Relaxed crystal structures

YAuPb (F-43m), relaxed in r2SCAN+rVV10:
{"group": "F-43m", "cell": {"a": 6.763}, "sites": [["Y", "4a", 0, 0, 0], ["Au", "4c", 0.25, 0.25, 0.25], ["Pb", "4b", 0.5, 0.5, 0.5]]}

YAuBi (F-43m), relaxed in r2SCAN+rVV10:
{"group": "F-43m", "cell": {"a": 6.868}, "sites": [["Y", "4a", 0, 0, 0], ["Au", "4c", 0.25, 0.25, 0.25], ["Bi", "4b", 0.5, 0.5, 0.5]]}

YPdTe (F-43m), relaxed in r2SCAN+rVV10:
{"group": "F-43m", "cell": {"a": 6.603}, "sites": [["Y", "4a", 0, 0, 0], ["Pd", "4c", 0.25, 0.25, 0.25], ["Te", "4b", 0.5, 0.5, 0.5]]}

YAuTe (F-43m), relaxed in r2SCAN+rVV10:
{"group": "F-43m", "cell": {"a": 7.056}, "sites": [["Au", "4a", 0, 0, 0], ["Y", "4c", 0.25, 0.25, 0.25], ["Te", "4b", 0.5, 0.5, 0.5]]}

YAuSb (F-43m), relaxed in r2SCAN+rVV10:
{"group": "F-43m", "cell": {"a": 6.741}, "sites": [["Y", "4a", 0, 0, 0], ["Au", "4c", 0.25, 0.25, 0.25], ["Sb", "4b", 0.5, 0.5, 0.5]]}

YAuSb (F-43m), relaxed in r2SCAN:
{"group": "F-43m", "cell": {"a": 6.773}, "sites": [["Y", "4a", 0, 0, 0], ["Au", "4c", 0.25, 0.25, 0.25], ["Sb", "4b", 0.5, 0.5, 0.5]]}

YNiBi (F-43m), relaxed in r2SCAN+rVV10:
{"group": "F-43m", "cell": {"a": 6.421}, "sites": [["Y", "4a", 0, 0, 0], ["Ni", "4c", 0.25, 0.25, 0.25], ["Bi", "4b", 0.5, 0.5, 0.5]]}

YRhTe (F-43m), relaxed in r2SCAN+rVV10:
{"group": "F-43m", "cell": {"a": 6.476}, "sites": [["Y", "4a", 0, 0, 0], ["Rh", "4c", 0.25, 0.25, 0.25], ["Te", "4b", 0.5, 0.5, 0.5]]}

YPdPb (F-43m), relaxed in r2SCAN+rVV10:
{"group": "F-43m", "cell": {"a": 6.663}, "sites": [["Y", "4a", 0, 0, 0], ["Pd", "4c", 0.25, 0.25, 0.25], ["Pb", "4b", 0.5, 0.5, 0.5]]}

YPdPo (F-43m), relaxed in r2SCAN+rVV10:
{"group": "F-43m", "cell": {"a": 6.754}, "sites": [["Y", "4a", 0, 0, 0], ["Pd", "4c", 0.25, 0.25, 0.25], ["Po", "4b", 0.5, 0.5, 0.5]]}

YAuSn (F-43m), relaxed in r2SCAN+rVV10:
{"group": "F-43m", "cell": {"a": 6.669}, "sites": [["Y", "4a", 0, 0, 0], ["Au", "4c", 0.25, 0.25, 0.25], ["Sn", "4b", 0.5, 0.5, 0.5]]}
